Relaxed structures: Fm-3m ZrO2(110) on F-43m InAs(110)

3 cells of ZrO2(110) on 2 of InAs(110), with [1-1-2] along [001]; the film is strained by −2.2% and −2.2% in the plane and +1.9% along its normal. The learned potential PET-MAD placed the film on the substrate, for up to three pairs of terminations. DFT then relaxed up to 6 Å on each side of the interface, with the rest of the substrate held and the rest of the film rigid, and the same atoms of each slab alone.

The interface (22 As, 22 In, 66 O and 33 Zr atoms), relaxed in r2SCAN+rVV10:
143
Lattice="0 6.0877 0 -8.6093 0 0 0 0 56" pbc="T T F"
As -6.452 1.722 6.51
As -2.147 1.722 6.51
In -8.607 0.433 7.243
In -4.302 0.433 7.243
In -6.447 3.034 8.822
In -2.143 3.034 8.822
As -8.6 4.554 8.944
As -4.296 4.554 8.944
As -6.453 1.553 11.037
As -2.148 1.553 11.037
In -8.606 0.021 11.096
In -4.301 0.021 11.096
In -6.457 3.044 13.214
In -2.152 3.044 13.214
As -4.305 4.566 13.214
As 0 4.566 13.214
In -4.305 0 15.366
In 0 0 15.366
As -6.457 1.522 15.366
As -2.152 1.522 15.366
In -6.457 3.044 17.518
In -2.152 3.044 17.518
As -4.305 4.566 17.518
As 0 4.566 17.518
In -4.305 0 19.671
In 0 0 19.671
As -6.457 1.522 19.671
As -2.152 1.522 19.671
In -6.457 3.044 21.823
In -2.152 3.044 21.823
As -4.305 4.566 21.823
As 0 4.566 21.823
In -4.335 0.024 23.937
In -0.023 0.015 23.943
As -6.487 1.541 23.997
As -2.174 1.547 24.022
As -0.012 4.517 26.076
As -4.397 4.574 26.058
In -6.474 2.96 26.247
In -2.245 3.115 26.188
In -8.601 0.391 27.756
In -4.348 0.119 28.103
As -2.191 1.643 28.379
As -6.46 1.644 28.575
O -4.119 4.752 29.552
O -7.154 4.282 31.025
O -8.555 2.063 31.132
Zr -5.047 4.308 31.131
Zr -2.014 1.882 31.212
O -1.388 6.022 31.227
O -5.69 0.282 31.308
O -3.984 2.47 31.294
Zr -7.757 0.133 31.395
Zr -7.873 3.168 32.744
O -1.509 3.274 32.737
O -4.042 5.065 32.839
Zr -4.897 1.312 32.888
O -5.785 3.218 33.032
O -2.76 1.144 33.079
O -7.162 1.179 33.061
O -8.426 5.179 33.107
Zr -1.968 5.307 33.144
O -5.467 0.312 34.742
O -4.125 2.35 34.822
O -8.491 2.452 34.754
Zr -4.898 4.286 34.796
Zr -7.676 0.215 34.888
O -1.217 0.286 34.851
Zr -2.008 2.286 34.864
O -2.638 4.347 34.885
O -6.937 4.404 34.983
O -7.031 1.242 36.667
Zr -4.872 1.254 36.668
O -2.711 1.264 36.667
Zr -7.741 3.283 36.668
O -5.581 3.293 36.667
O -1.292 3.271 36.667
O -8.451 5.323 36.667
O -4.162 5.3 36.667
Zr -2.002 5.312 36.668
Zr -7.741 0.239 38.499
O -5.581 0.25 38.498
O -1.292 0.227 38.498
O -8.451 2.279 38.498
O -4.162 2.256 38.498
Zr -2.002 2.268 38.499
O -7.031 4.286 38.498
Zr -4.872 4.297 38.499
O -2.711 4.308 38.498
O -7.031 1.242 40.329
Zr -4.872 1.254 40.33
O -2.711 1.264 40.329
Zr -7.741 3.283 40.33
O -5.581 3.293 40.329
O -1.292 3.271 40.329
O -8.451 5.323 40.329
O -4.162 5.3 40.329
Zr -2.002 5.312 40.33
Zr -7.741 0.239 42.16
O -5.581 0.25 42.16
O -1.292 0.227 42.16
O -8.451 2.279 42.16
O -4.162 2.256 42.16
Zr -2.002 2.268 42.16
O -7.031 4.286 42.16
Zr -4.872 4.297 42.16
O -2.711 4.308 42.16
O -7.031 1.242 43.991
Zr -4.872 1.254 43.991
O -2.711 1.264 43.991
Zr -7.741 3.283 43.991
O -5.581 3.293 43.991
O -1.292 3.271 43.991
O -8.451 5.323 43.991
O -4.162 5.3 43.991
Zr -2.002 5.312 43.991
Zr -7.741 0.24 45.743
Zr -2.002 2.27 45.743
Zr -4.871 4.299 45.743
O -1.284 0.237 45.811
O -5.575 0.255 45.812
O -8.445 2.284 45.812
O -4.153 2.267 45.811
O -7.023 4.296 45.811
O -2.706 4.313 45.812
O -7.032 1.238 47.634
O -2.719 1.25 47.636
O -5.588 3.279 47.636
O -1.292 3.267 47.634
O -8.458 5.308 47.636
O -4.162 5.296 47.634
Zr -4.872 1.248 47.81
Zr -7.742 3.277 47.81
Zr -2.003 5.306 47.81
Zr -7.744 0.235 49.252
Zr -2.004 2.265 49.252
Zr -4.874 4.294 49.252
O -5.602 0.221 49.513
O -1.266 0.261 49.517
O -8.472 2.25 49.513
O -4.136 2.29 49.517
O -7.006 4.319 49.517
O -2.732 4.279 49.513

The strained slab of Fm-3m ZrO2(110) alone (66 O and 33 Zr atoms), relaxed in r2SCAN+rVV10:
99
Lattice="0 6.0877 0 -8.6093 0 0 0 0 32" pbc="T T F"
O -5.615 0.214 6.793
O -1.282 0.255 6.828
O -8.485 2.243 6.794
O -4.152 2.284 6.829
O -7.021 4.312 6.828
O -2.746 4.272 6.793
Zr -7.723 0.277 7.068
Zr -1.983 2.306 7.068
Zr -4.853 4.335 7.068
Zr -4.86 1.282 8.5
Zr -7.73 3.311 8.5
Zr -1.99 5.34 8.499
O -6.99 1.313 8.683
O -2.678 1.324 8.689
O -1.251 3.343 8.683
O -5.548 3.353 8.689
O -8.418 5.382 8.688
O -4.12 5.372 8.683
O -5.713 0.075 10.547
O -1.424 0.053 10.502
O -8.583 2.104 10.546
O -4.294 2.082 10.502
O -7.164 4.112 10.502
O -2.844 4.133 10.547
Zr -7.797 0.173 10.593
Zr -2.057 2.202 10.593
Zr -4.927 4.231 10.593
O -7.077 1.191 12.356
Zr -4.917 1.203 12.357
O -2.756 1.213 12.356
Zr -7.787 3.232 12.357
O -5.626 3.243 12.356
O -1.337 3.22 12.356
O -4.207 5.25 12.356
O -8.496 5.272 12.356
Zr -2.047 5.261 12.357
Zr -7.787 0.188 14.187
O -5.626 0.199 14.187
O -1.337 0.176 14.187
O -8.496 2.228 14.187
O -4.207 2.206 14.187
Zr -2.047 2.217 14.187
O -7.077 4.235 14.187
Zr -4.917 4.247 14.187
O -2.756 4.257 14.187
O -7.077 1.191 16.018
Zr -4.917 1.203 16.018
O -2.756 1.213 16.018
Zr -7.787 3.232 16.018
O -5.626 3.243 16.018
O -1.337 3.22 16.018
O -4.207 5.25 16.018
O -8.496 5.272 16.018
Zr -2.047 5.261 16.018
Zr -7.787 0.188 17.849
O -5.626 0.199 17.849
O -1.337 0.176 17.849
O -8.496 2.228 17.849
O -4.207 2.206 17.849
Zr -2.047 2.217 17.849
O -7.077 4.235 17.849
Zr -4.917 4.247 17.849
O -2.756 4.257 17.849
O -7.077 1.191 19.679
Zr -4.917 1.203 19.68
O -2.756 1.213 19.679
Zr -7.787 3.232 19.68
O -5.626 3.243 19.679
O -1.337 3.22 19.679
O -4.207 5.25 19.679
O -8.496 5.272 19.679
Zr -2.047 5.261 19.68
Zr -7.787 0.19 21.432
Zr -2.047 2.219 21.432
Zr -4.917 4.248 21.432
O -5.621 0.204 21.501
O -1.329 0.186 21.5
O -8.491 2.233 21.501
O -4.199 2.216 21.5
O -7.069 4.245 21.5
O -2.751 4.263 21.501
O -7.077 1.187 23.323
O -2.764 1.199 23.325
O -5.634 3.228 23.325
O -1.338 3.216 23.323
O -4.208 5.245 23.323
O -8.504 5.258 23.325
Zr -4.918 1.197 23.498
Zr -7.788 3.226 23.498
Zr -2.048 5.256 23.498
Zr -7.789 0.185 24.94
Zr -2.05 2.214 24.94
Zr -4.919 4.243 24.94
O -5.648 0.17 25.201
O -1.312 0.21 25.206
O -8.517 2.199 25.201
O -4.181 2.239 25.206
O -2.778 4.229 25.201
O -7.051 4.268 25.206
